Relaxed point defects in Cd8Te15K16 (P1)

Each is one defect in a periodic cell, named by the atoms that it adds and removes. Nearby atoms may have rearranged, and its site needn't be the most stable one. Unless it was free, the lattice is the bulk crystal's, which may come from another functional.

One Cd vacancy (Cd15K32Te30), relaxed in r2SCAN+rVV10:
77
Lattice="3.7618 -12.7646 0.0311 18.426 -12.7471 0.0189 7.7304 -27.534 15.7272" pbc="T T T"
K 6.204 -8.603 0.348
Te 20.788 -21.813 0.442
K 17.294 -21.313 0.426
Te 9.767 -9.06 0.426
Cd 4.037 -11.493 0.505
Te 16.675 -13.678 1.333
Cd 10.82 -11.42 1.421
Te 9.43 -13.695 1.582
K 13.163 -14.167 1.678
K 5.963 -14.011 1.906
K 12.553 -18.56 2.239
K 19.917 -18.491 2.183
Te 9.012 -18.758 2.59
Te 16.394 -18.777 2.647
Cd 3.743 -8.419 2.818
Cd 14.884 -21.185 2.93
Te 5.294 -10.792 3.102
Te 16.617 -23.492 3.195
K 20.071 -23.839 3.523
K 12.355 -23.772 3.9
K 20.785 -28.339 4.23
K 9.76 -15.67 4.355
Te 5.844 -15.92 4.693
Te 13.212 -15.906 4.668
Cd 7.467 -18.263 4.939
Cd 14.817 -18.24 4.964
Te 5.977 -20.672 5.211
Te 13.302 -20.656 5.224
K 9.779 -20.823 5.588
K 17.197 -20.788 5.614
K 16.295 -25.415 6.182
K 5.149 -12.668 6.206
Te 20.082 -25.638 6.566
Te 12.808 -25.704 6.681
Cd 18.56 -28.027 6.974
Cd 7.446 -15.294 6.968
Te 20.099 -30.407 7.318
Te 8.987 -17.679 7.273
K 5.149 -17.901 7.589
K 16.247 -30.641 7.674
K 24.652 -35.25 8.214
K 13.51 -22.497 8.209
Te 20.772 -35.463 8.575
Te 9.702 -22.739 8.55
Cd 22.334 -37.833 8.941
Cd 11.223 -25.109 8.985
Te 9.629 -27.442 9.284
Te 17.047 -27.436 9.33
K 24.64 -40.405 9.575
K 13.587 -27.693 9.557
K 12.757 -32.295 10.24
K 20.046 -32.276 10.239
Te 16.587 -32.613 10.49
Te 23.894 -32.544 10.479
Cd 15.007 -34.929 10.941
Cd 22.362 -34.89 10.898
Te 23.806 -37.31 11.341
Te 16.416 -37.39 11.446
K 19.885 -37.354 11.441
K 8.878 -24.739 11.674
K 10.172 -29.517 11.977
K 17.309 -29.513 12.172
Te 13.597 -29.533 12.356
Te 24.713 -42.181 12.505
Cd 26.168 -44.594 12.872
Cd 15.063 -31.863 12.885
Te 13.482 -34.281 13.222
Te 20.883 -34.242 13.227
K 10.071 -34.396 13.501
K 17.41 -34.434 13.467
K 23.627 -39.306 14.215
K 16.293 -39.623 14.303
Cd 26.376 -41.354 14.771
Te 20.497 -44.228 15.121
Te 9.379 -31.145 15.073
K 12.999 -31.337 15.442
K 23.907 -44.235 15.498
